Relaxed structures from a DFT study of gaseous Ge(vinyl)3; name: trivinylgermanium

They can include metastable forms and fragments. An ion may have rearranged or come apart. Learned potentials proposed many of the starting structures.

The neutral form of Ge(vinyl)3 (6 C, 1 Ge and 9 H atoms, doublet), relaxed in ωB97X-D3(BJ):
16
pbc="F F F"
Ge -0.155 0.352 0.77
C 2.496 -0.796 0.619
C 1.764 0.326 0.568
H 3.591 -0.778 0.549
H 2.035 -1.784 0.723
H 2.285 1.287 0.469
C -0.353 2.292 -1.367
C -1.021 1.491 -0.526
H 0.743 2.306 -1.407
H -0.87 2.965 -2.062
H -2.117 1.528 -0.528
C -2.024 -1.769 0.154
C -0.919 -1.419 0.827
H -2.466 -2.768 0.243
H -2.532 -1.074 -0.525
H -0.457 -2.158 1.494

The cation of Ge(vinyl)3 (6 C, 1 Ge and 9 H atoms, charge +1, singlet), relaxed in ωB97X-D3(BJ):
16
pbc="F F F"
Ge -0.001 0.002 0.005
C 2.614 -0.812 0.64
C 1.866 0.202 0.169
H 3.701 -0.718 0.744
H 2.184 -1.775 0.939
H 2.34 1.145 -0.119
C -0.458 2.573 -1.034
C -1.045 1.421 -0.664
H -1.046 3.411 -1.426
H 0.623 2.735 -0.964
H -2.13 1.305 -0.753
C -2.155 -1.763 0.388
C -0.822 -1.619 0.505
H -2.654 -2.696 0.672
H -2.804 -0.967 0.008
H -0.214 -2.443 0.891

The anion of Ge(vinyl)3 (6 C, 1 Ge and 9 H atoms, charge -1, singlet), relaxed in ωB97X-D3(BJ):
16
pbc="F F F"
Ge -0.461 0.192 1.149
C -0.353 2.546 -0.745
C 0.12 1.945 0.36
H -1.099 2.055 -1.385
H -0.028 3.548 -1.067
H 0.862 2.518 0.944
C -2.093 -1.367 -0.807
C -0.95 -0.704 -0.582
H -2.855 -1.46 -0.02
H -2.331 -1.847 -1.77
H -0.229 -0.649 -1.416
C 1.842 -1.745 0.855
C 1.398 -0.554 1.293
H 1.192 -2.419 0.28
H 2.864 -2.109 1.044
H 2.121 0.052 1.867
